Relaxed surfaces of CuSe (F-43m)

Miller indices refer to the conventional cell with roughly a = 5.5 Å. A slab's termination, or an adsorbate's site, needn't be the most stable one. Unless it was free, the lattice is the bulk crystal's, which may come from another functional.

A (111) slab (3 Cu and 3 Se atoms), relaxed in r2SCAN with the first 2 atoms held:
6
Lattice="3.8468 0 0 -1.9234 3.3315 0 0 0 21.2071" pbc="T T F"
Se 0 0 10.211
Cu 0 2.221 10.996
Se 1.923 1.11 7.195
Cu 0 0 7.847
Cu 1.923 1.11 12.627
Se 0 2.221 13.419

A (111) slab (3 Cu and 3 Se atoms), relaxed in r2SCAN with the first 3 atoms held:
6
Lattice="3.8468 0 0 -1.9234 3.3315 0 0 0 21.2071" pbc="T T F"
Se 1.923 1.11 5.945
Cu 0 0 6.597
Se 0 0 8.961
Cu 0 2.221 9.893
Cu 1.923 1.11 11.471
Se 0 2.221 12.271

A (111) slab (3 Cu and 3 Se atoms), relaxed in r2SCAN with the first 3 atoms held:
6
Lattice="3.8468 0 0 -1.9234 3.3315 0 0 0 21.2071" pbc="T T F"
Se 0 2.221 6.538
Cu 1.923 1.11 7.33
Cu 0 2.221 8.961
Se 0 0 9.878
Cu 0 0 12.226
Se 1.923 1.11 12.885

A (111) slab with CO2H added as an adsorbate (1 C, 9 Cu, 1 H, 2 O and 9 Se atoms), relaxed in r2SCAN with the first 9 atoms held:
22
Lattice="0 6.6629 0 -5.7702 3.3315 0 0 0 21.2071" pbc="T T F"
Se -3.847 2.221 6.538
Se 0 2.221 6.538
Se -1.923 5.552 6.538
Cu -1.923 1.11 7.33
Cu -3.847 4.442 7.33
Cu 0 4.442 7.33
Cu -3.847 2.221 8.961
Cu 0 2.221 8.961
Cu -1.923 5.552 8.961
Se -1.914 3.327 9.883
Se -3.848 6.674 9.874
Se -0.01 6.657 9.884
Cu -1.845 3.287 12.239
Cu -0.073 6.583 12.241
Cu -3.849 6.753 12.222
Se -3.846 4.444 12.872
Se -1.917 7.765 12.938
Se -5.766 7.75 13.046
H -4.899 5.985 14.813
C -3.89 4.364 14.903
O -3.357 3.474 15.471
O -4.553 5.353 15.469

A (111) slab with CO2H added as an adsorbate (1 C, 9 Cu, 1 H, 2 O and 9 Se atoms), relaxed in r2SCAN with the first 9 atoms held:
22
Lattice="0 6.6629 0 -5.7702 3.3315 0 0 0 21.2071" pbc="T T F"
Se -1.923 1.11 5.945
Se -3.847 4.442 5.945
Se 0 4.442 5.945
Cu 0 0 6.597
Cu -1.923 3.331 6.597
Cu -3.847 6.663 6.597
Se 0 0 8.961
Se -1.923 3.331 8.961
Se -3.847 6.663 8.961
Cu 0 2.218 9.73
Cu -3.845 2.225 9.803
Cu -1.926 5.556 9.803
Se 0 2.323 12.055
Se -3.65 2.209 12.156
Cu -0.001 4.633 12.188
Se -2.123 5.538 12.156
Cu -1.781 1.089 13.013
Cu -3.992 4.421 13.017
O -1.137 0.746 14.807
O -4.64 4.077 14.81
C -0.004 0.684 15.344
H -0.005 0.548 16.438

A (111) slab (9 Cu and 9 Se atoms), relaxed in r2SCAN with the first 9 atoms held:
18
Lattice="0 6.6629 0 -5.7702 3.3315 0 0 0 21.2071" pbc="T T F"
Se -1.923 1.11 5.945
Se -3.847 4.442 5.945
Se 0 4.442 5.945
Cu 0 0 6.597
Cu -1.923 3.331 6.597
Cu -3.847 6.663 6.597
Se 0 0 8.961
Se -1.923 3.331 8.961
Se -3.847 6.663 8.961
Cu -3.846 2.221 9.779
Cu 0 2.22 9.776
Cu -1.924 5.552 9.779
Se -3.847 2.224 12.167
Se 0 2.219 12.164
Se -1.924 5.555 12.167
Cu -1.925 1.113 12.499
Cu -3.846 4.444 12.5
Cu 0 4.441 12.477
